Relaxed structures from a DFT study of the aqueous cleavage of the Al-N bond of Al(OH)2(H2O)-NHAl(OH)2(H2O) (a cluster model of AlN) by acetic acid; 3 further explicit waters

They can include metastable forms and fragments. Learned potentials proposed many of the starting structures.

The reactants' complex (2 Al, 2 C, 19 H, 1 N and 11 O atoms, singlet), relaxed in B3LYP-D4 in a continuum of water:
35
pbc="F F F"
O -0.828 -0.163 3.15
Al 0.161 -0.046 1.715
O 1.504 -1.141 1.487
O 0.787 1.664 1.638
N -0.999 -0.352 0.254
Al -0.663 0.437 -1.461
O 1.071 0.468 -1.8
O -1.56 -0.572 -2.58
O -1.25 2.088 -1.287
O -0.148 -3.291 -0.421
C 0.816 -3.082 -1.152
C 0.959 -3.652 -2.534
O 1.821 -2.296 -0.797
O -1.217 3.181 1.157
O -2.89 1.6 2.7
O 2.522 2.01 -0.236
H -0.423 -0.013 4.015
H 2.296 -1.089 2.038
H 1.506 1.863 0.94
H 0.035 2.355 1.5
H -1.954 -0.099 0.532
H 1.515 -0.394 -1.776
H -1.418 -0.442 -3.527
H -1.246 2.68 -2.05
H -1.024 -1.372 0.111
H 1.682 -1.884 0.13
H 0.849 -2.83 -3.26
H 0.189 -4.409 -2.721
H 1.963 -4.08 -2.669
H -1.317 2.841 0.225
H -1.902 2.705 1.687
H -2.19 0.95 2.966
H -3.2 1.996 3.528
H 2.009 1.461 -0.905
H 2.544 2.91 -0.594

The products' complex (2 Al, 2 C, 19 H, 1 N and 11 O atoms, singlet), relaxed in B3LYP-D4 in a continuum of water:
35
pbc="F F F"
O 0.637 0.541 1.656
Al -0.144 2.165 1.409
O -1.526 2.315 2.438
O 1.001 3.433 1.71
N -0.664 2.169 -0.446
Al 2.196 -0.033 -1.495
O 2.665 0.038 0.212
O 3.465 -0.82 -2.392
O 1.657 1.54 -2.043
O -1.01 -2.232 -0.848
C 0.197 -2.051 -1.091
C 1.211 -3.138 -0.852
O 0.617 -0.912 -1.542
O -2.622 -0.022 -0.822
O -3.245 0.139 1.817
O -1.011 -1.456 1.996
H 1.478 0.289 1.11
H -2.222 1.639 2.33
H 1.808 3.472 1.18
H 3.368 -0.909 -3.35
H -1.079 3.064 -0.724
H 3.234 -0.664 0.559
H -4.143 -0.136 2.053
H 0.151 2.004 -1.073
H 0.041 -0.272 1.774
H -3.188 0.091 0.83
H 1.799 -3.305 -1.767
H 1.912 -2.803 -0.07
H 0.726 -4.068 -0.536
H -3.259 -0.064 -1.55
H -2.056 -0.832 -0.909
H 2.306 2.253 -2.108
H -1.365 1.437 -0.656
H -1.862 -0.959 2.063
H -1.076 -1.911 1.136

An intermediate (2 Al, 2 C, 19 H, 1 N and 11 O atoms, singlet), relaxed in B3LYP-D4 in a continuum of water:
35
pbc="F F F"
O -1.116 1.085 -1.215
Al -1.287 -0.654 -1.445
O -2.92 -1.208 -1.071
O -0.614 -1.056 -3.022
N -0.216 -1.687 -0.244
Al 0.885 -0.75 1.03
O 2.039 -1.712 1.941
O -0.523 -0.98 2.367
O 2.108 -0.258 -0.426
O -0.369 1.492 3.162
C 0.348 1.869 2.216
C 0.628 3.328 1.974
O 0.893 1.055 1.368
O 2.014 -1.66 -2.721
O -3.016 -1.53 1.611
O 1.351 2.04 -1.546
H -1.539 1.485 -0.443
H -3.668 -0.715 -1.434
H -0.866 -0.52 -3.787
H -1.456 -1.218 2.086
H -0.83 -2.348 0.243
H 2.931 -1.76 1.574
H -0.596 -0.118 2.872
H 0.395 -2.279 -0.815
H 1.923 0.648 -0.813
H -3.069 -1.439 0.62
H 0.217 3.951 2.777
H 1.713 3.487 1.884
H 0.176 3.617 1.012
H 2.567 -1.252 -3.404
H 1.077 -1.421 -2.958
H 2.167 -0.848 -1.228
H -3.286 -2.44 1.803
H 0.397 1.752 -1.471
H 1.544 2.046 -2.495

A reactant or product on its own (2 Al, 9 H, 1 N and 6 O atoms, singlet), relaxed in B3LYP-D4 in a continuum of water:
18
pbc="F F F"
O 1.614 1.136 1.628
Al 1.517 0.508 0.015
O 2.827 0.975 -1.02
O 1.413 -1.341 0.063
N -0.236 0.937 -0.591
Al -1.73 -0.054 0.12
O -2.126 0.526 1.719
O -3.175 0.139 -0.84
O -1.031 -1.698 0.063
H 2.448 1.08 2.113
H 1.915 -1.864 -0.584
H -0.255 0.839 -1.614
H 0.401 -1.661 0.07
H -0.409 1.936 -0.425
H -1.412 0.585 2.367
H -3.188 -0.247 -1.725
H -1.44 -2.419 0.561
H 2.867 0.623 -1.92

A reactant or product on its own (2 C, 10 H and 5 O atoms, singlet), relaxed in B3LYP-D4 in a continuum of water:
17
pbc="F F F"
C -0.172 1.595 -2.586
C -0.293 0.6 -1.468
O -1.13 0.689 -0.57
O 0.577 -0.388 -1.539
O 0.421 -2.295 0.215
O 0.874 -1.325 2.71
O -0.91 0.668 2.208
H -0.862 2.433 -2.434
H -0.398 1.093 -3.54
H 0.865 1.96 -2.645
H 0.454 -1.084 -0.804
H -0.462 -2.694 0.251
H 0.606 -1.985 1.142
H 1.771 -0.965 2.787
H 0.284 -0.534 2.612
H -0.657 1.575 2.435
H -0.97 0.658 1.227

A reactant or product on its own (1 Al, 2 C, 7 H and 5 O atoms, singlet), relaxed in B3LYP-D4 in a continuum of water:
15
pbc="F F F"
C 1.224 2.417 -0.248
C 0.32 1.232 -0.417
O -0.675 1.263 -1.165
O 0.647 0.172 0.267
Al -0.146 -1.436 0.425
O -0.848 -1.752 1.971
O 0.986 -2.625 -0.105
O -1.467 -1.144 -0.857
H 2.248 2.131 -0.535
H 1.25 2.701 0.816
H 0.884 3.264 -0.856
H -1.535 -1.161 2.31
H 0.896 -3.535 0.208
H -2.398 -1.363 -0.682
H -1.386 -0.163 -1.131

A reactant or product on its own (1 Al, 6 H, 1 N and 3 O atoms, singlet), relaxed in B3LYP-D4 in a continuum of water:
11
pbc="F F F"
N 0.044 1.332 0.649
Al 0.07 -0.486 -0.088
O 0.92 -0.395 -1.613
O 0.984 -1.314 1.146
O -1.597 -1.011 -0.168
H -0.471 1.987 0.052
H -0.399 1.371 1.574
H 0.423 -0.13 -2.399
H 1.14 -2.263 1.052
H 0.987 1.721 0.762
H -2.101 -0.812 -0.968
